Relaxed point defects in ZrW2O8 (P213)

Each is one defect in a periodic cell, named by the atoms that it adds and removes. Nearby atoms may have rearranged, and its site needn't be the most stable one. Unless it was free, the lattice is the bulk crystal's, which may come from another functional.

P in place of one O atom (O63PW16Zr8, charge -1), loosely relaxed in r2SCAN:
88
Lattice="9.2094 9.2094 0 9.2094 0 -9.2094 0 9.2094 -9.2094" pbc="T T T"
O 16.61 16.733 -18.099
O 12.05 13.477 -16.973
O 14.196 15.57 -16.847
Zr 16.095 16.153 -16.112
Zr 11.634 11.641 -15.993
O 8.815 7.458 -15.596
O 10.928 9.7 -15.624
O 13.48 10.678 -15.572
O 15.505 18.121 -15.595
W 10.042 8.442 -14.682
P 13.342 13.369 -14.294
O 15.514 15.604 -14.271
O 10.668 12.054 -14.147
O 9.022 9.401 -13.683
O 11.019 7.551 -13.427
O 15.567 10.781 -13.435
O 6.378 10.924 -13.442
W 14.583 14.592 -13.045
W 10.523 12.453 -12.405
O 18.119 12.038 -12.125
O 15.588 13.355 -12.122
O 10.779 14.194 -12.058
O 10.924 4.977 -12.038
O 13.355 15.516 -12.028
O 8.845 12.038 -11.944
O 6.831 6.832 -11.584
Zr 11.499 6.961 -11.536
Zr 6.877 11.501 -11.46
O 11.608 11.475 -11.451
Zr 16.15 11.519 -11.537
Zr 11.515 16.094 -11.477
O 12.095 8.876 -11.085
O 2.82 8.813 -10.962
O 16.729 9.533 -11.019
O 7.495 9.554 -10.968
O 9.552 7.453 -10.921
O 4.987 11.02 -10.866
O 14.235 11.088 -10.9
O 9.527 16.611 -10.899
W 7.829 7.832 -10.588
W 12.955 10.115 -10.068
W 3.732 10.04 -9.977
O 7.455 2.826 -9.609
O 12.04 6.48 -9.568
O 7.332 12.096 -9.544
O 12.029 15.508 -9.506
O 9.398 4.738 -9.397
O 9.357 13.912 -9.319
O 13.914 9.103 -9.061
O 4.732 9.02 -9.018
O 7.451 7.501 -8.864
O 11.974 11.006 -8.816
O 2.79 10.924 -8.72
W 8.439 3.737 -8.379
W 8.351 12.955 -8.306
W 12.454 6.011 -7.891
W 3.243 6.013 -7.791
O 9.695 2.797 -7.491
O 4.977 6.377 -7.499
O 7.547 4.989 -7.4
O 9.604 11.974 -7.417
O 12.109 13.511 -7.379
O 7.52 14.236 -7.333
O 7.047 2.406 -6.956
Zr 6.957 6.88 -6.92
Zr 11.534 11.535 -6.884
O 6.971 11.608 -6.943
O 2.258 7.05 -6.798
O 11.477 6.966 -6.806
O 6.469 8.845 -6.381
O 11.002 9.602 -6.448
O 8.873 7.332 -6.324
O 13.509 11.04 -6.309
W 6.011 1.418 -5.966
W 6.012 10.525 -5.967
W 10.112 8.351 -5.466
O 6.447 6.309 -5.012
O 11.04 12.111 -4.909
O 4.459 4.464 -4.744
O 9.099 9.36 -4.51
O 11.082 7.521 -4.182
W 5.454 5.458 -3.752
W 1.418 3.245 -3.197
O 4.196 6.452 -2.899
O 6.307 4.199 -2.759
O 6.802 6.809 -2.405
O 2.405 2.253 -2.162
W 7.811 7.816 -1.398

P in place of one O atom (O63PW16Zr8, charge +1), loosely relaxed in r2SCAN:
88
Lattice="9.2094 9.2094 0 9.2094 0 -9.2094 0 9.2094 -9.2094" pbc="T T T"
O 16.62 16.71 -18.137
O 14.138 15.656 -16.855
O 12.145 13.424 -16.675
Zr 16.086 16.172 -16.228
Zr 11.511 11.477 -16.121
O 10.876 9.611 -15.559
O 15.484 18.06 -15.565
O 8.74 7.365 -15.508
O 13.485 11.003 -15.493
W 10 8.331 -14.613
P 14.349 13.936 -14.521
O 15.444 15.325 -14.373
O 11.121 12.143 -14.132
O 8.993 9.285 -13.596
O 15.632 10.958 -13.474
O 10.964 7.441 -13.361
O 6.344 10.848 -13.443
W 14.892 14.819 -12.526
W 10.59 12.398 -12.435
O 8.855 12.003 -12.213
O 18.025 12.079 -12.129
O 10.901 4.925 -11.998
O 6.98 7.023 -12.011
O 10.877 14.112 -12.001
O 13.39 15.413 -11.777
O 15.453 13.438 -11.555
Zr 11.54 6.871 -11.489
Zr 16.122 11.438 -11.483
Zr 6.902 11.558 -11.539
Zr 11.431 16.078 -11.479
O 11.553 11.385 -11.396
O 2.929 8.761 -11.115
O 12.102 8.769 -10.976
O 16.7 9.512 -11.032
O 4.994 11.049 -10.953
O 14.189 11.015 -10.972
O 7.599 9.626 -10.911
O 9.521 16.634 -10.927
O 9.583 7.505 -10.841
W 7.866 7.892 -10.695
W 3.759 10.025 -10.097
W 12.964 10.057 -10.029
O 7.397 12.148 -9.653
O 7.426 2.707 -9.552
O 11.969 6.245 -9.535
O 11.893 15.572 -9.473
O 9.295 4.682 -9.404
O 9.358 14.009 -9.322
O 7.323 7.426 -9.07
O 4.79 9.034 -9.145
O 14 9.113 -9.034
O 2.768 10.83 -8.796
O 11.985 10.935 -8.774
W 8.334 3.723 -8.35
W 8.36 12.993 -8.361
W 3.156 6.008 -7.784
W 12.418 5.954 -7.83
O 7.408 5.019 -7.461
O 4.883 6.436 -7.539
O 9.606 12.016 -7.466
O 9.612 2.835 -7.41
O 12.095 13.484 -7.414
O 7.439 14.232 -7.404
Zr 6.861 6.94 -6.998
O 7.003 11.591 -7.047
O 6.989 2.39 -6.929
Zr 11.504 11.529 -6.87
O 11.41 6.947 -6.816
O 2.169 6.987 -6.734
O 8.785 7.41 -6.45
O 6.306 8.91 -6.404
O 10.922 9.603 -6.369
O 13.461 10.99 -6.275
W 5.965 1.369 -5.961
W 6.01 10.629 -5.992
W 10.043 8.301 -5.466
O 6.411 6.377 -5.086
O 10.975 12.118 -4.905
O 4.438 4.5 -4.83
O 9.031 9.233 -4.435
O 11.018 7.388 -4.209
W 5.444 5.476 -3.841
W 1.35 3.212 -3.191
O 6.342 4.216 -2.888
O 4.21 6.434 -2.909
O 6.809 6.794 -2.457
O 2.324 2.177 -2.182
W 7.797 7.795 -1.442

P in place of one O atom (O63PW16Zr8, charge +3), loosely relaxed in r2SCAN:
88
Lattice="9.2094 9.2094 0 9.2094 0 -9.2094 0 9.2094 -9.2094" pbc="T T T"
O 16.728 16.863 -17.994
O 14.101 15.656 -16.755
O 12.098 13.54 -16.522
Zr 11.491 11.484 -16.081
Zr 16.14 16.116 -16.135
O 11.048 9.527 -15.696
O 15.495 18.099 -15.662
O 13.524 11.148 -15.628
O 8.758 7.39 -15.393
W 10.163 8.293 -14.668
O 15.362 15.604 -14.243
O 10.986 11.91 -14.069
O 9.353 9.342 -13.58
O 11.124 7.298 -13.485
O 15.574 11.09 -13.539
O 6.365 10.825 -13.437
O 13.174 14.347 -12.917
W 14.742 15.178 -12.624
W 10.49 12.133 -12.357
O 18.068 12.131 -12.362
O 8.768 11.795 -12.091
O 10.978 4.84 -12.007
O 10.72 13.848 -11.965
O 15.573 13.736 -11.926
O 7.13 6.946 -11.656
O 4.555 7.243 -11.726
Zr 11.849 15.599 -11.738
Zr 16.136 11.804 -11.607
Zr 11.544 6.798 -11.545
Zr 6.739 11.401 -11.452
O 12.261 8.735 -11.239
O 11.531 11.197 -11.247
O 16.632 9.897 -11.135
O 14.167 11.268 -11.056
O 11.186 17.872 -10.968
O 4.842 10.662 -10.877
O 7.64 9.603 -10.8
O 9.758 7.572 -10.733
W 8.018 7.9 -10.474
W 16.263 8.28 -10.408
W 13.055 10.06 -10.341
W 3.331 9.913 -10.171
O 14.516 8.93 -9.882
O 7.436 3.071 -9.661
O 12.092 15.257 -9.701
O 12.087 6.22 -9.562
O 7.282 12.138 -9.618
O 9.279 13.994 -9.431
O 9.426 4.878 -9.207
O 4.003 8.678 -9.196
O 2.693 11.002 -8.911
O 7.499 7.521 -8.807
O 12.348 10.471 -8.746
W 8.362 12.966 -8.42
W 8.387 3.841 -8.315
W 3.237 5.904 -7.941
W 12.392 6.012 -7.825
O 9.728 11.925 -7.735
O 9.62 2.795 -7.459
O 4.929 6.371 -7.545
O 12.22 13.372 -7.537
O 7.529 14.222 -7.371
O 7.503 5.065 -7.306
O 6.975 2.415 -6.975
O 2.132 6.859 -6.997
Zr 11.561 11.487 -6.979
O 7.11 11.582 -7.023
Zr 6.816 6.937 -6.861
O 11.319 7.146 -6.949
O 6.257 8.92 -6.369
O 13.466 10.962 -6.271
O 8.768 7.478 -6.141
O 10.821 9.676 -6.098
W 5.988 1.381 -5.975
W 6.007 10.673 -6.034
W 10.281 8.102 -5.444
O 10.995 12.239 -5.117
O 6.415 6.321 -4.97
O 4.458 4.388 -4.738
O 11.383 7.131 -4.39
W 5.457 5.371 -3.75
O 9.506 8.67 -3.766
W 1.398 3.193 -3.381
O 4.252 6.328 -2.8
O 6.338 4.143 -2.747
O 2.288 1.994 -2.454
O 6.765 7.025 -2.347
P 9.737 8.015 -2.283

P in place of one O atom (O63PW16Zr8, atomic moments summing to 0.5 μB), loosely relaxed in r2SCAN:
88
Lattice="9.2094 9.2094 0 9.2094 0 -9.2094 0 9.2094 -9.2094" pbc="T T T"
O 16.639 16.772 -18.106
O 12.039 13.382 -16.935
O 14.198 15.557 -16.748
Zr 16.123 16.158 -16.163
Zr 11.492 11.505 -16.132
O 8.823 7.423 -15.568
O 10.982 9.587 -15.604
O 13.478 11.012 -15.552
O 15.509 18.095 -15.596
W 10.065 8.358 -14.633
P 13.232 13.909 -14.307
O 10.875 12.028 -14.156
O 15.724 15.595 -14.219
O 9.069 9.366 -13.658
O 6.397 10.907 -13.463
O 15.576 10.862 -13.492
O 10.992 7.452 -13.358
W 14.723 14.838 -12.912
W 10.547 12.387 -12.428
O 8.829 12.048 -12.081
O 18.075 12.056 -12.129
O 15.532 13.401 -12.134
O 10.914 14.111 -12.069
O 10.932 4.925 -11.984
O 13.452 15.659 -11.922
O 6.876 6.892 -11.579
Zr 16.111 11.535 -11.557
Zr 6.873 11.519 -11.497
Zr 11.461 16.059 -11.464
Zr 11.513 6.889 -11.45
O 11.547 11.383 -11.417
O 2.835 8.771 -11.069
O 12.112 8.806 -11.031
O 16.721 9.577 -11.029
O 14.198 11.07 -10.972
O 7.57 9.603 -10.943
O 4.975 11.007 -10.939
O 9.523 16.631 -10.923
O 9.585 7.466 -10.821
W 7.869 7.886 -10.546
W 3.728 9.997 -10.074
W 12.987 10.067 -10.061
O 7.349 2.901 -9.637
O 7.343 12.102 -9.587
O 12.1 6.367 -9.497
O 11.973 15.504 -9.499
O 9.339 4.747 -9.366
O 9.386 13.898 -9.394
O 4.742 8.987 -9.122
O 14.02 9.093 -9.093
O 7.439 7.56 -8.842
O 2.731 10.805 -8.797
O 12.02 10.933 -8.788
W 8.342 3.756 -8.378
W 8.379 12.958 -8.364
W 12.454 5.928 -7.794
W 3.219 5.969 -7.792
O 9.584 2.755 -7.504
O 4.945 6.374 -7.523
O 9.62 11.964 -7.477
O 7.472 5.014 -7.398
O 12.133 13.454 -7.409
O 7.545 14.248 -7.401
O 6.979 2.404 -6.995
O 7.007 11.618 -6.977
Zr 6.895 6.919 -6.911
Zr 11.524 11.497 -6.879
O 11.398 6.917 -6.821
O 2.237 6.958 -6.751
O 6.289 8.879 -6.424
O 10.985 9.571 -6.405
O 8.804 7.382 -6.317
O 13.481 10.99 -6.267
W 5.994 1.394 -5.976
W 5.983 10.595 -6.01
W 10.095 8.313 -5.438
O 6.418 6.355 -5.005
O 10.999 12.122 -4.925
O 4.452 4.471 -4.757
O 9.128 9.312 -4.426
O 11.057 7.396 -4.195
W 5.44 5.463 -3.76
W 1.387 3.216 -3.204
O 4.195 6.435 -2.873
O 6.318 4.219 -2.771
O 6.794 6.849 -2.398
O 2.36 2.181 -2.198
W 7.808 7.859 -1.412

P in place of one O atom (O63PW16Zr8, charge +2, atomic moments summing to 0.6 μB), loosely relaxed in r2SCAN:
88
Lattice="9.2094 9.2094 0 9.2094 0 -9.2094 0 9.2094 -9.2094" pbc="T T T"
O 16.569 16.699 -18.13
O 12.147 13.51 -16.584
O 14.155 15.616 -16.617
Zr 16.157 16.136 -16.219
Zr 11.53 11.517 -16.138
O 8.845 7.447 -15.686
O 11.011 9.63 -15.567
O 13.525 11.128 -15.498
O 15.493 18 -15.514
W 10.073 8.345 -14.684
O 16.128 15.369 -14.179
O 11.073 12.152 -14.147
P 13.078 14.551 -13.766
O 9.039 9.298 -13.698
O 6.438 10.9 -13.492
O 15.641 10.924 -13.51
O 10.965 7.397 -13.414
W 15.189 14.947 -12.764
W 10.6 12.397 -12.433
O 13.313 15.535 -12.399
O 8.862 12.05 -12.199
O 18.079 11.97 -12.085
O 15.638 13.387 -12.13
O 10.882 4.879 -11.97
O 10.96 14.105 -11.982
Zr 6.919 11.574 -11.552
Zr 11.436 6.855 -11.492
Zr 16.136 11.376 -11.519
O 6.441 7.064 -11.436
O 11.558 11.356 -11.422
Zr 11.379 16.105 -11.412
O 9.374 7.364 -10.978
O 2.907 8.734 -11.047
O 11.963 8.762 -10.97
O 16.708 9.491 -11.011
O 5.036 10.984 -10.998
O 14.2 10.974 -11.001
O 7.627 9.641 -10.883
O 9.483 16.568 -10.911
W 7.763 7.926 -10.516
W 3.803 10.017 -10.092
W 12.945 10.01 -10.071
O 7.328 2.904 -9.659
O 7.444 12.132 -9.658
O 12.126 15.469 -9.588
O 12.042 6.283 -9.532
O 9.278 4.775 -9.393
O 9.411 14 -9.331
O 4.838 9.013 -9.156
O 13.968 8.994 -9.133
O 7.524 7.625 -8.796
O 2.88 10.894 -8.795
O 12.049 10.905 -8.78
W 8.333 3.755 -8.387
W 8.412 12.976 -8.375
W 3.261 5.969 -7.837
W 12.433 6.02 -7.807
O 9.642 2.803 -7.545
O 4.977 6.368 -7.536
O 9.662 11.996 -7.493
O 7.467 5.001 -7.389
O 12.155 13.468 -7.423
O 7.475 14.213 -7.42
O 7.035 2.298 -7.038
O 7.046 11.574 -7.034
Zr 6.898 6.914 -6.856
O 2.258 6.999 -6.856
Zr 11.555 11.515 -6.864
O 11.389 7.022 -6.84
O 6.248 8.873 -6.406
O 8.787 7.404 -6.264
O 10.95 9.617 -6.349
O 13.522 10.974 -6.283
W 6.025 1.339 -5.989
W 6.013 10.608 -6.02
W 10.074 8.347 -5.394
O 6.354 6.344 -4.996
O 10.988 12.105 -4.914
O 4.364 4.467 -4.778
O 9.119 9.312 -4.339
O 11.044 7.388 -4.178
W 5.351 5.449 -3.777
W 1.383 3.16 -3.188
O 4.124 6.438 -2.879
O 6.249 4.213 -2.793
O 6.74 6.79 -2.421
O 2.394 2.14 -2.2
W 7.757 7.769 -1.426
